Relaxed crystal structures

KNH2 (P21/m), relaxed in HSE06+D3:
{"group": "P2_1/m", "cell": {"a": 4.488, "b": 3.671, "c": 6.058, "beta": 95.89}, "sites": [["K", "2e", 0.2214, 0.25, 0.31], ["N", "2e", 0.2775, 0.25, 0.7672], ["H", "4f", 0.3061, 0.036, 0.8747]]}

K2CN2 (C2/m), relaxed in HSE06+D3:
{"group": "C2/m", "cell": {"a": 5.699, "b": 5.605, "c": 5.688, "beta": 108.63}, "sites": [["K", "4i", 0.6758, 0, 0.2892], ["C", "2a", 0, 0, 0], ["N", "4i", 0.1614, 0, 0.2039]]}

K2H(NH2) (Cm), relaxed in HSE06+D3:
{"group": "Cm", "cell": {"a": 6.819, "b": 3.806, "c": 7.425, "beta": 105.22}, "sites": [["K", "2a", 0.74, 0, 0.262], ["K", "2a", 0.2043, 0, 0.7078], ["N", "2a", 0.0133, 0, 0.9968], ["H", "4b", 0.9217, 0.2071, 0.0062], ["H", "2a", 0.4777, 0, 0.4876]]}

KC4N3 (R32), relaxed in HSE06+D3:
{"group": "R32", "cell": {"a": 7.04, "c": 10.429}, "sites": [["K", "3b", 0, 0, 0.5], ["C", "3a", 0, 0, 0], ["C", "9d", 0.1982, 0, 0], ["N", "9d", 0.3628, 0, 0]]}

KC2N3 (Cmcm), relaxed in HSE06+D3:
{"group": "Cmcm", "cell": {"a": 6.007, "b": 7.437, "c": 6.926}, "sites": [["K", "4c", 0, 0.4332, 0.25], ["N", "4c", 0, 0.0818, 0.25], ["C", "8f", 0, 0.969, 0.0995], ["N", "8f", 0, 0.7963, 0.1523]]}

KC2N3 (P21/m), relaxed in HSE06+D3:
{"group": "P2_1/m", "cell": {"a": 6.153, "b": 6.919, "c": 3.694, "beta": 94.29}, "sites": [["K", "2e", 0.4273, 0.25, 0.5295], ["N", "2e", 0.0969, 0.25, 0.9678], ["C", "4f", 0.965, 0.0995, 0.0148], ["N", "4f", 0.7653, 0.1517, 0.0896]]}

KC2N3 (P2/c), relaxed in HSE06+D3:
{"group": "P2/c", "cell": {"a": 3.85, "b": 6.27, "c": 6.944, "beta": 113.17}, "sites": [["K", "2e", 0, 0.0798, 0.25], ["C", "4g", 0.4986, 0.4654, 0.5996], ["N", "2f", 0.5, 0.3998, 0.25], ["N", "4g", 0.4975, 0.2616, 0.6519]]}

KC2N3 (C2/m), relaxed in HSE06+D3:
{"group": "C2/m", "cell": {"a": 7.991, "b": 6.923, "c": 7.434, "beta": 130.35}, "sites": [["K", "4i", 0.2621, 0, 0.5656], ["N", "4i", 0.2315, 0, 0.9041], ["C", "8j", 0.2513, 0.1503, 0.0305], ["N", "8j", 0.2778, 0.098, 0.2196]]}

KC2N2 (Immm), relaxed in HSE06+D3:
{"group": "Immm", "cell": {"a": 4.316, "b": 5.444, "c": 11.86}, "sites": [["K", "4i", 0, 0, 0.3129], ["C", "4g", 0, 0.3671, 0], ["C", "4i", 0, 0, 0.0582], ["N", "8l", 0, 0.2341, 0.0979]]}

KC2N3 (C2/c), relaxed in HSE06+D3:
{"group": "C2/c", "cell": {"a": 3.998, "b": 13.269, "c": 6.929, "beta": 111.52}, "sites": [["K", "4e", 0, 0.3129, 0.25], ["N", "4e", 0, 0.9531, 0.25], ["C", "8f", -0.0006, 0.9832, 0.5995], ["N", "8f", -0.0006, 0.8869, 0.6521]]}

KNO (C2/m), relaxed in HSE06+D3:
{"group": "C2/m", "cell": {"a": 5.54, "b": 5.547, "c": 6.43, "beta": 110.96}, "sites": [["K", "4i", 0.6547, 0, 0.2869], ["O", "4i", 0.1551, 0, 0.2785], ["N", "4i", 0.1168, 0, 0.0611]]}

KCN4 (C2/m), relaxed in HSE06+D3:
{"group": "C2/m", "cell": {"a": 8.881, "b": 10.471, "c": 3.521, "beta": 90.9}, "sites": [["K", "4h", 0, 0.2891, 0.5], ["C", "4i", 0.0812, 0, -0.0022], ["N", "8j", 0.1651, 0.1051, -0.0047], ["N", "8j", 0.3055, 0.0622, -0.0091]]}
